Relaxed structures from a DFT study of EtCOOH adsorbed on bare C54-TiSi2(001)

They can include metastable forms and reference structures, such as a clean host or a free molecule. Learned potentials proposed many of the starting structures, and made any amorphous part.

A slab (3 C, 6 H, 2 O, 64 Si and 32 Ti atoms), relaxed in r2SCAN+rVV10 with the first 48 atoms held:
107
Lattice="12.5473 0 0 -1.763 12.492 0 0 0 27" pbc="T T F"
Si 4.962 0.254 5
Ti 2.242 0.781 5
Si 12.07 1.307 5
Si 9.447 1.816 5
Ti 6.727 2.342 5
Si 4.008 2.869 5
Si 1.384 3.377 5
Ti 11.212 3.904 5
Si 8.493 4.43 5
Si 5.869 4.939 5
Ti 3.15 5.465 5
Si 0.43 5.992 5
Si 10.354 6.5 5
Ti 7.635 7.027 5
Si 4.915 7.553 5
Si 2.292 8.062 5
Ti -0.428 8.588 5
Si 9.4 9.115 5
Si 6.776 9.623 5
Ti 4.057 10.15 5
Si 1.337 10.676 5
Si -1.286 11.184 5
Ti 8.542 11.711 5
Si 5.822 12.238 5
Ti 0 0 7.127
Si 9.828 0.527 7.127
Si 7.204 1.035 7.127
Ti 4.485 1.562 7.127
Si 1.765 2.088 7.127
Si 11.689 2.596 7.127
Ti 8.97 3.123 7.127
Si 6.25 3.65 7.127
Si 3.627 4.158 7.127
Ti 0.907 4.684 7.127
Si 10.735 5.211 7.127
Si 8.112 5.719 7.127
Ti 5.392 6.246 7.127
Si 2.673 6.773 7.127
Si 0.049 7.281 7.127
Ti 9.877 7.808 7.127
Si 7.157 8.334 7.127
Si 4.534 8.842 7.127
Ti 1.815 9.369 7.127
Si -0.905 9.896 7.127
Si 9.019 10.404 7.127
Ti 6.299 10.931 7.127
Si 3.58 11.457 7.127
Si 0.956 11.965 7.127
Ti 6.27 0.005 9.249
Ti 2.691 3.122 9.244
Ti -0.862 6.248 9.245
Si 6.287 7.343 9.205
Ti 8.103 9.364 9.24
Si 3.54 0.58 9.293
Si 0.914 1.066 9.261
Ti 10.76 1.557 9.318
Si 8.059 2.051 9.262
Si 5.432 2.565 9.324
Si -0.042 3.7 9.298
Si 9.891 4.207 9.287
Si 4.476 5.192 9.28
Si 1.858 5.668 9.294
Si 8.941 6.797 9.329
Ti 3.597 7.814 9.321
Si 0.906 8.299 9.264
Si 10.829 8.786 9.292
Si 5.356 9.94 9.286
Si 2.725 10.436 9.264
Si 9.885 11.419 9.259
Si 7.251 11.909 9.271
Ti 7.189 4.661 9.398
Ti 0.031 10.926 9.351
Si 10.198 2.999 11.347
Si 6.658 6.26 11.254
Si 11.305 0.065 11.375
Ti 8.617 0.715 11.361
Ti 0.394 2.388 11.396
Si -0.492 5.02 11.45
Si 4.106 6.38 11.388
Ti 1.418 6.973 11.4
Si 11.156 7.438 11.446
Ti 5.783 8.621 11.387
Si 3.105 9.309 11.388
Si 0.575 9.417 11.394
Ti 10.402 10.105 11.39
Si 7.637 10.577 11.427
Si 4.98 11.277 11.442
Ti 2.224 11.767 11.391
Si -0.482 12.45 11.384
Si 5.898 1.23 11.454
Si 3.181 1.932 11.458
Si 7.674 3.097 11.546
Ti 5.011 3.934 11.507
Si 2.286 4.311 11.454
Si 8.51 8.183 11.463
Ti 9.292 5.479 11.599
O 8.304 5.067 13.248
C 7.543 3.932 13.317
O 6.048 4.298 13.353
H 5.931 5.084 13.907
H 9.394 1.818 14.086
H 7.023 2.343 14.632
C 7.754 3.156 14.605
H 9.908 3.401 14.663
C 9.163 2.616 14.798
H 7.509 3.84 15.428
H 9.277 2.201 15.801

A slab (3 C, 6 H, 2 O, 64 Si and 32 Ti atoms), relaxed in rev-vdW-DF2 with the first 48 atoms held:
107
Lattice="12.6175 0 0 -1.7729 12.5619 0 0 0 27.1512" pbc="T T F"
Si 4.99 0.255 5.028
Ti 2.255 0.785 5.028
Si 12.138 1.314 5.028
Si 9.5 1.826 5.028
Ti 6.765 2.355 5.028
Si 4.03 2.885 5.028
Si 1.392 3.396 5.028
Ti 11.275 3.926 5.028
Si 8.541 4.455 5.028
Si 5.902 4.967 5.028
Ti 3.168 5.496 5.028
Si 0.432 6.026 5.028
Si 10.412 6.536 5.028
Ti 7.678 7.066 5.028
Si 4.942 7.595 5.028
Si 2.305 8.107 5.028
Ti -0.43 8.636 5.028
Si 9.453 9.166 5.028
Si 6.814 9.677 5.028
Ti 4.08 10.207 5.028
Si 1.344 10.736 5.028
Si -1.293 11.247 5.028
Ti 8.59 11.777 5.028
Si 5.855 12.306 5.028
Ti 0 0 7.167
Si 9.883 0.53 7.167
Si 7.244 1.041 7.167
Ti 4.51 1.571 7.167
Si 1.775 2.1 7.167
Si 11.755 2.611 7.167
Ti 9.02 3.141 7.167
Si 6.285 3.67 7.167
Si 3.647 4.181 7.167
Ti 0.912 4.71 7.167
Si 10.795 5.24 7.167
Si 8.157 5.751 7.167
Ti 5.422 6.281 7.167
Si 2.688 6.811 7.167
Si 0.049 7.322 7.167
Ti 9.932 7.852 7.167
Si 7.197 8.381 7.167
Si 4.559 8.892 7.167
Ti 1.825 9.421 7.167
Si -0.91 9.951 7.167
Si 9.069 10.462 7.167
Ti 6.334 10.992 7.167
Si 3.6 11.521 7.167
Si 0.961 12.032 7.167
Si 3.588 0.518 9.291
Ti 10.808 1.565 9.294
Si 8.07 2.145 9.339
Si 5.435 2.631 9.33
Si -0.009 3.637 9.332
Si 9.967 4.129 9.34
Ti 7.229 4.715 9.302
Si 1.837 5.761 9.313
Si 9.027 6.786 9.312
Si 6.365 7.281 9.336
Ti 3.623 7.854 9.303
Si 0.88 8.427 9.325
Si 10.833 8.925 9.313
Si 5.423 9.928 9.314
Si 2.766 10.427 9.335
Ti 0.021 10.991 9.29
Si 9.897 11.571 9.341
Si 7.237 12.061 9.313
Ti 6.297 0.005 9.38
Si 0.942 1.004 9.359
Ti 2.709 3.153 9.447
Si 4.481 5.269 9.357
Ti -0.878 6.278 9.379
Ti 8.13 9.422 9.383
Ti 8.489 0.822 11.448
Si -0.313 4.826 11.448
Ti 9.561 5.461 11.439
Ti 1.29 7.103 11.418
Si 11.211 7.779 11.446
Ti 5.922 8.595 11.444
Ti 10.329 10.254 11.443
Si 7.614 10.92 11.449
Si 5.047 11.077 11.448
Ti 2.33 11.772 11.428
Si 11.238 0.362 11.527
Si 5.717 1.436 11.461
Si 3.123 1.646 11.509
Ti 0.491 2.297 11.523
Si 10.396 2.788 11.514
Si 7.693 3.477 11.496
Ti 4.986 3.958 11.518
Si 6.774 5.968 11.502
Si 4.005 6.592 11.491
Si 8.648 7.92 11.45
Si 3.134 9.093 11.507
Si 0.5 9.77 11.504
Si -0.365 12.209 11.493
Si 2.202 4.633 11.604
O 2.265 2.302 13.013
C 2.584 3.658 13.311
O 4.061 3.764 13.452
H 4.375 3.107 14.111
H -0.115 4.38 14.181
H 0.281 2.703 14.641
C 1.994 4.055 14.657
C 0.509 3.761 14.841
H 2.205 5.127 14.809
H 2.566 3.507 15.433
H 0.208 3.972 15.878

A slab (3 C, 6 H, 2 O, 64 Si and 32 Ti atoms), relaxed in vdW-DF2 with the first 48 atoms held:
107
Lattice="12.8861 0 0 -1.8106 12.8293 0 0 0 27.729" pbc="T T F"
Si 5.096 0.261 5.135
Ti 2.303 0.802 5.135
Si 12.396 1.342 5.135
Si 9.702 1.865 5.135
Ti 6.909 2.405 5.135
Si 4.116 2.946 5.135
Si 1.421 3.468 5.135
Ti 11.515 4.009 5.135
Si 8.722 4.55 5.135
Si 6.028 5.072 5.135
Ti 3.235 5.613 5.135
Si 0.442 6.154 5.135
Si 10.634 6.676 5.135
Ti 7.841 7.217 5.135
Si 5.048 7.757 5.135
Si 2.354 8.28 5.135
Ti -0.44 8.82 5.135
Si 9.654 9.361 5.135
Si 6.959 9.883 5.135
Ti 4.166 10.424 5.135
Si 1.373 10.964 5.135
Si -1.321 11.486 5.135
Ti 8.773 12.027 5.135
Si 5.979 12.568 5.135
Ti 0 0 7.319
Si 10.093 0.541 7.319
Si 7.399 1.063 7.319
Ti 4.606 1.604 7.319
Si 1.813 2.144 7.319
Si 12.005 2.666 7.319
Ti 9.212 3.207 7.319
Si 6.419 3.749 7.319
Si 3.725 4.27 7.319
Ti 0.931 4.811 7.319
Si 11.025 5.352 7.319
Si 8.331 5.873 7.319
Ti 5.538 6.415 7.319
Si 2.745 6.956 7.319
Si 0.05 7.478 7.319
Ti 10.144 8.019 7.319
Si 7.35 8.559 7.319
Si 4.656 9.081 7.319
Ti 1.864 9.622 7.319
Si -0.929 10.163 7.319
Si 9.262 10.685 7.319
Ti 6.469 11.226 7.319
Si 3.677 11.766 7.319
Si 0.982 12.288 7.319
Si 0.889 8.552 9.425
Si 11.141 9.029 9.434
Si 3.617 0.619 9.457
Si 8.273 2.167 9.505
Si 5.504 2.698 9.489
Si -0.094 3.778 9.536
Si 10.169 4.201 9.473
Ti 7.37 4.815 9.507
Si 4.53 5.383 9.512
Si 1.928 5.932 9.55
Ti 11.978 6.373 9.485
Si 9.213 6.988 9.501
Si 6.424 7.459 9.529
Ti 8.344 9.596 9.536
Si 2.811 10.681 9.503
Ti 0.048 11.245 9.537
Si 10.282 11.678 9.466
Si 7.336 12.299 9.502
Ti 6.439 0.03 9.571
Si 0.928 1.013 9.552
Ti 11.069 1.543 9.595
Ti 3.669 8.07 9.575
Si 5.556 10.187 9.581
Ti 2.692 3.263 9.652
Si 8.869 11.886 11.382
Ti 5.185 4.106 11.634
Ti 9.535 5.529 11.568
Ti 1.157 7.36 11.608
Ti 10.891 10.195 11.583
Ti 2.44 12.185 11.563
Ti 8.638 0.793 11.659
Si 5.762 1.583 11.674
Ti 0.443 2.393 11.657
Si 10.315 3.072 11.694
Si 7.792 3.314 11.67
Si 6.856 6.278 11.65
Si 8.793 8.098 11.653
Ti 5.856 8.716 11.692
Si 3.193 1.823 11.807
Si -0.593 5.112 11.784
Si 3.195 9.75 11.784
Si 5.313 11.329 11.764
Si -0.31 12.747 11.802
Si 1.819 4.78 11.907
Si 11.324 7.38 11.978
Si 0.509 10.575 12.193
Si 3.64 7.532 12.299
Si 11.205 1.112 12.575
O 2.54 2.527 13.366
C 2.624 3.925 13.549
O 4.137 4.323 13.497
H 4.562 4.084 14.344
H -0.027 4.374 14.664
C 2.146 4.321 14.95
H 2.243 5.407 15.046
H 0.597 2.795 15.173
C 0.712 3.874 15.294
H 2.837 3.865 15.675
H 0.487 4.125 16.332

A slab (3 C, 6 H, 2 O, 64 Si and 32 Ti atoms), relaxed in optB88-vdW with the first 48 atoms held:
107
Lattice="12.6778 0 0 -1.7814 12.6219 0 0 0 27.2808" pbc="T T F"
Si 5.014 0.257 5.052
Ti 2.265 0.789 5.052
Si 12.195 1.321 5.052
Si 9.545 1.835 5.052
Ti 6.797 2.366 5.052
Si 4.05 2.899 5.052
Si 1.398 3.412 5.052
Ti 11.329 3.945 5.052
Si 8.581 4.476 5.052
Si 5.93 4.99 5.052
Ti 3.183 5.522 5.052
Si 0.434 6.054 5.052
Si 10.462 6.568 5.052
Ti 7.714 7.1 5.052
Si 4.966 7.632 5.052
Si 2.316 8.146 5.052
Ti -0.433 8.677 5.052
Si 9.498 9.21 5.052
Si 6.847 9.723 5.052
Ti 4.099 10.256 5.052
Si 1.351 10.787 5.052
Si -1.299 11.3 5.052
Ti 8.631 11.833 5.052
Si 5.883 12.365 5.052
Ti 0 0 7.201
Si 9.93 0.532 7.201
Si 7.279 1.046 7.201
Ti 4.532 1.578 7.201
Si 1.783 2.11 7.201
Si 11.811 2.623 7.201
Ti 9.063 3.156 7.201
Si 6.315 3.688 7.201
Si 3.665 4.201 7.201
Ti 0.916 4.733 7.201
Si 10.847 5.265 7.201
Si 8.196 5.779 7.201
Ti 5.448 6.311 7.201
Si 2.701 6.843 7.201
Si 0.049 7.357 7.201
Ti 9.98 7.889 7.201
Si 7.231 8.421 7.201
Si 4.581 8.934 7.201
Ti 1.834 9.466 7.201
Si -0.914 9.999 7.201
Si 9.113 10.512 7.201
Ti 6.364 11.045 7.201
Si 3.617 11.576 7.201
Si 0.966 12.089 7.201
Si 3.605 0.521 9.327
Ti 10.858 1.574 9.327
Ti 7.263 4.738 9.331
Si 1.848 5.786 9.349
Ti 3.641 7.89 9.337
Ti 0.022 11.043 9.325
Ti 6.325 0.004 9.435
Si 0.949 1.001 9.403
Si 8.103 2.171 9.382
Si 5.46 2.649 9.371
Si -0.005 3.648 9.37
Si 10.017 4.138 9.379
Si 4.497 5.3 9.405
Ti -0.879 6.308 9.435
Si 9.078 6.818 9.351
Si 6.397 7.303 9.38
Si 0.884 8.474 9.366
Si 10.879 8.973 9.353
Ti 8.168 9.468 9.435
Si 5.453 9.97 9.355
Si 2.781 10.467 9.379
Si 9.944 11.637 9.38
Si 7.262 12.123 9.352
Ti 2.722 3.169 9.493
Ti 1.275 7.131 11.448
Ti 8.504 0.836 11.476
Si 5.716 1.464 11.51
Si -0.298 4.814 11.493
Ti 9.635 5.485 11.466
Si 8.691 7.926 11.5
Si 11.245 7.855 11.502
Ti 5.958 8.62 11.476
Ti 10.371 10.322 11.474
Si 7.652 11.01 11.5
Si 5.094 11.096 11.502
Ti 2.357 11.83 11.46
Si 11.253 0.408 11.605
Si 3.137 1.645 11.563
Ti 0.494 2.295 11.559
Si 10.439 2.778 11.577
Si 7.73 3.548 11.57
Ti 5.014 3.987 11.56
Si 6.843 5.956 11.577
Si 4.003 6.652 11.555
Si 3.142 9.11 11.569
Si 0.511 9.834 11.566
Si -0.344 12.24 11.556
Si 2.204 4.665 11.665
O 2.283 2.316 13.057
C 2.597 3.677 13.36
O 4.08 3.792 13.494
H 4.4 3.142 14.154
H -0.09 4.431 14.261
H 0.276 2.74 14.676
C 2.015 4.058 14.716
C 0.523 3.786 14.9
H 2.24 5.12 14.886
H 2.576 3.488 15.479
H 0.234 3.976 15.941

The free adsorbate (3 C, 6 H and 2 O atoms), relaxed in optB88-vdW:
11
pbc="F F F"
C -1.336 -0.597 0.278
C -0.337 0.482 -0.121
C 1.094 0.004 -0.085
O 1.472 -1.108 0.212
O 1.96 1.001 -0.436
H -2.357 -0.204 0.238
H -1.27 -1.46 -0.393
H -1.142 -0.955 1.294
H -0.532 0.86 -1.134
H -0.407 1.361 0.535
H 2.855 0.615 -0.389

A slab (64 Si and 32 Ti atoms), relaxed in vdW-DF2 with the first 48 atoms held:
96
Lattice="12.8861 0 0 -1.8106 12.8293 0 0 0 27.729" pbc="T T F"
Si 5.096 0.261 5.135
Ti 2.303 0.802 5.135
Si 12.396 1.342 5.135
Si 9.702 1.865 5.135
Ti 6.909 2.405 5.135
Si 4.116 2.946 5.135
Si 1.421 3.468 5.135
Ti 11.515 4.009 5.135
Si 8.722 4.55 5.135
Si 6.028 5.072 5.135
Ti 3.235 5.613 5.135
Si 0.442 6.154 5.135
Si 10.634 6.676 5.135
Ti 7.841 7.217 5.135
Si 5.048 7.757 5.135
Si 2.354 8.28 5.135
Ti -0.44 8.82 5.135
Si 9.654 9.361 5.135
Si 6.959 9.883 5.135
Ti 4.166 10.424 5.135
Si 1.373 10.964 5.135
Si -1.321 11.486 5.135
Ti 8.773 12.027 5.135
Si 5.979 12.568 5.135
Ti 0 0 7.319
Si 10.093 0.541 7.319
Si 7.399 1.063 7.319
Ti 4.606 1.604 7.319
Si 1.813 2.144 7.319
Si 12.005 2.666 7.319
Ti 9.212 3.207 7.319
Si 6.419 3.749 7.319
Si 3.725 4.27 7.319
Ti 0.931 4.811 7.319
Si 11.025 5.352 7.319
Si 8.331 5.873 7.319
Ti 5.538 6.415 7.319
Si 2.745 6.956 7.319
Si 0.05 7.478 7.319
Ti 10.144 8.019 7.319
Si 7.35 8.559 7.319
Si 4.656 9.081 7.319
Ti 1.864 9.622 7.319
Si -0.929 10.163 7.319
Si 9.262 10.685 7.319
Ti 6.469 11.226 7.319
Si 3.677 11.766 7.319
Si 0.982 12.288 7.319
Si 0.881 8.565 9.421
Ti 6.45 0.002 9.543
Si 3.633 0.631 9.498
Si 0.963 1 9.521
Si 8.303 2.17 9.493
Si 5.491 2.689 9.464
Ti 2.724 3.243 9.521
Si -0.079 3.75 9.531
Ti 7.337 4.82 9.514
Si 4.457 5.376 9.507
Si 9.191 7.006 9.493
Si 6.378 7.463 9.537
Si 11.127 9.02 9.487
Ti 8.3 9.623 9.502
Si 2.813 10.663 9.502
Ti 0.043 11.238 9.521
Si 10.242 11.71 9.459
Si 7.344 12.285 9.508
Ti 11.079 1.572 9.629
Si 10.235 4.207 9.554
Si 1.913 5.962 9.592
Ti 11.957 6.356 9.611
Ti 3.649 8.065 9.569
Si 5.54 10.176 9.568
Si 8.822 11.9 11.418
Ti 8.633 0.789 11.64
Si 5.883 1.577 11.64
Si 3.352 1.872 11.646
Ti 0.512 2.294 11.625
Si 7.766 3.294 11.65
Ti 5.214 4.089 11.564
Si 0.932 4.849 11.625
Ti 9.482 5.591 11.585
Ti 1.106 7.479 11.644
Si 8.54 8.123 11.634
Ti 10.928 10.403 11.587
Ti 2.527 12.183 11.552
Si 6.752 6.274 11.67
Ti 5.795 8.723 11.697
Si 5.306 11.308 11.745
Si 10.175 3.117 11.843
Si 11.041 7.84 11.788
Si 3.162 9.696 11.775
Si -0.211 12.684 11.832
Si 0.626 10.516 12.17
Si 3.597 7.475 12.313
Si 11.203 1.188 12.554
Si 11.901 5.864 12.638
